Relaxed surfaces of ScCuI4 (C2/m)

Miller indices refer to the conventional cell with roughly a = 13.8 Å, b = 8.2 Å, c = 7.1 Å, beta = 90.5°. A slab's termination, or an adsorbate's site, needn't be the most stable one. Unless it was free, the lattice is the bulk crystal's, which may come from another functional.

A (201) slab (6 Cu, 24 I and 6 Sc atoms), relaxed in r2SCAN+D4:
36
Lattice="8.3965 0 0 -4.1983 9.791 0 0 0 29.0664" pbc="T T F"
I 4.198 8.833 7.437
I 0 8.849 7.473
I 2.126 2.029 9.248
I 6.271 2.029 9.248
Cu 4.198 6.941 9.162
Sc -2.056 9.02 9.498
Sc 2.056 9.02 9.498
I -1.945 6.133 9.773
I 1.945 6.133 9.773
Cu 0 1.62 10.621
I 4.198 9.031 11.584
I 0 9.125 11.599
I 4.198 3.607 12.434
I 0 3.523 12.495
Cu 4.198 1.253 13.453
I -2.058 6.485 14.262
I 2.058 6.485 14.262
Sc 2.143 3.667 14.533
Sc 6.253 3.667 14.533
I 2.058 0.85 14.804
I 6.338 0.85 14.804
Cu 4.198 6.081 15.614
I 4.198 3.727 16.632
I 0 3.811 16.571
I 4.198 8 17.467
I 0 8.095 17.483
Cu 0 5.715 18.445
I 1.945 1.202 19.293
I 6.452 1.202 19.293
Sc -2.142 8.106 19.569
Sc 2.142 8.106 19.569
I -2.126 5.305 19.818
I 2.126 5.305 19.818
Cu 4.198 0.394 19.905
I 0 8.293 21.629
I 4.198 8.276 21.593

A (20-1) slab (6 Cu, 24 I and 6 Sc atoms), relaxed in r2SCAN+D4:
36
Lattice="8.3965 0 0 -4.1983 10.011 0 0 0 30.228" pbc="T T F"
I -2.232 9.543 7.398
I 2.232 9.543 7.398
Cu 4.198 0.292 8.154
I 0 2.045 9.925
I 4.198 2.094 9.949
Sc 2.059 0.046 10.242
Sc 6.337 0.046 10.242
I 0 7.975 10.458
I 4.198 7.964 10.531
I -2.061 4.915 12.325
I 2.061 4.915 12.325
Cu 4.198 6.301 12.623
Cu 0 9.123 12.762
I 2.062 0.499 13.028
I 6.335 0.499 13.028
I 0 7.429 14.82
I 4.198 7.493 14.888
Sc -2.144 5.406 15.114
Sc 2.144 5.406 15.114
I 4.198 3.319 15.34
I 0 3.383 15.408
I 2.136 0.302 17.2
I 6.26 0.302 17.2
Cu 0 1.689 17.466
Cu 4.198 4.511 17.605
I -2.061 5.896 17.903
I 2.061 5.896 17.903
I 4.198 2.847 19.697
I 0 2.836 19.77
Sc 2.139 0.755 19.986
Sc 6.257 0.755 19.986
I 4.198 8.717 20.279
I 0 8.766 20.303
Cu 0 0.508 22.074
I 2.232 1.269 22.83
I 6.165 1.269 22.83

A (100) slab (4 Cu, 16 I and 4 Sc atoms), relaxed in r2SCAN+D4:
24
Lattice="7.2821 0 0 0 8.3965 0 0 0 26.5557" pbc="T T F"
I 5.188 2.235 8.123
I 5.188 6.161 8.123
Cu 6.247 0 8.207
I 1.509 0 8.317
I 1.443 4.198 8.327
Sc 0.19 2.138 9.91
Sc 0.19 6.259 9.91
I 6.058 0 11.449
I 6.118 4.198 11.517
I 2.393 2.139 11.671
I 2.393 6.258 11.671
Cu 1.171 0 12.365
Cu 6.261 4.198 14.19
I 5.039 2.06 14.885
I 5.039 6.337 14.885
I 1.314 0 15.039
I 1.373 4.198 15.107
Sc 7.241 2.06 16.646
Sc 7.241 6.336 16.646
I 5.989 0 18.229
I 5.922 4.198 18.238
Cu 1.185 4.198 18.348
I 2.244 1.963 18.433
I 2.244 6.433 18.433
